Relaxed structures: P63/mmc Zn(0001) on Fm-3m Na2Te(111)

4 cells of Zn(0001) on 1 of Na2Te(111), with [2-1-10] along [10-1]; the film is strained by −2.8% and −2.8% in the plane and +6.1% along its normal. The learned potential PET-MAD placed the film on the substrate, for up to three pairs of terminations. DFT then relaxed up to 6 Å on each side of the interface, with the rest of the substrate held and the rest of the film rigid, and the same atoms of each slab alone.

The interface (10 Na, 5 Te and 20 Zn atoms), relaxed in r2SCAN+rVV10:
35
Lattice="5.1078 0 0 -2.5539 4.4234 0 0 0 44.8" pbc="T T F"
Na 2.556 1.477 6.896
Te 0.004 2.951 7.766
Na 0.007 0.006 8.866
Na -0.004 2.945 10.928
Te 0 0 11.977
Na 2.554 1.474 13.02
Na 0 0 15.105
Te 2.554 1.474 16.147
Na 0 2.949 17.19
Na 2.554 1.474 19.275
Te 0 2.949 20.318
Na 5.104 0 21.334
Na -0.023 2.944 23.442
Te 2.529 4.418 24.461
Na 2.527 1.47 25.434
Zn 2.522 4.403 27.467
Zn 3.804 2.192 28.135
Zn -0.03 4.397 28.131
Zn 1.242 2.192 28.159
Zn 1.22 0.717 30.473
Zn 3.788 0.72 30.497
Zn -0.047 2.934 30.456
Zn 2.506 2.944 30.478
Zn 1.234 2.196 32.872
Zn 3.788 2.196 32.872
Zn -0.043 4.408 32.872
Zn 2.511 4.408 32.872
Zn 1.235 0.716 35.377
Zn 3.789 0.716 35.377
Zn -0.042 2.928 35.377
Zn 2.512 2.928 35.377
Zn 1.235 2.195 37.883
Zn 3.789 2.195 37.883
Zn -0.042 4.407 37.883
Zn 2.512 4.407 37.883

The slab of Fm-3m Na2Te(111) alone (10 Na and 5 Te atoms), relaxed in r2SCAN+rVV10:
15
Lattice="5.1078 0 0 -2.5539 4.4234 0 0 0 32" pbc="T T F"
Na 2.556 1.477 6.767
Te 0.004 2.951 7.636
Na 0.007 0.006 8.737
Na -0.004 2.945 10.799
Te 0 0 11.847
Na 2.554 1.474 12.89
Na 0 0 14.975
Te 2.554 1.474 16.018
Na 0 2.949 17.061
Na 2.554 1.474 19.146
Te 0 2.949 20.188
Na -0.002 0.003 21.235
Na 0.004 2.942 23.296
Te 2.554 4.417 24.391
Na 2.55 1.472 25.233

The strained slab of P63/mmc Zn(0001) alone (20 Zn atoms), relaxed in r2SCAN+rVV10:
20
Lattice="5.1078 0 0 -2.5539 4.4234 0 0 0 23.04" pbc="T T F"
Zn 1.224 2.193 6.603
Zn 3.777 2.193 6.604
Zn -0.053 4.405 6.604
Zn 2.501 4.405 6.606
Zn 1.226 0.724 9.064
Zn 3.78 0.724 9.066
Zn -0.051 2.935 9.059
Zn 2.503 2.935 9.065
Zn 1.24 2.196 11.499
Zn 3.794 2.196 11.499
Zn -0.037 4.408 11.499
Zn 2.517 4.408 11.499
Zn 1.241 0.717 14.004
Zn 3.795 0.717 14.004
Zn -0.036 2.928 14.004
Zn 2.518 2.928 14.004
Zn 1.241 2.195 16.509
Zn 3.795 2.195 16.509
Zn -0.036 4.407 16.509
Zn 2.518 4.407 16.509
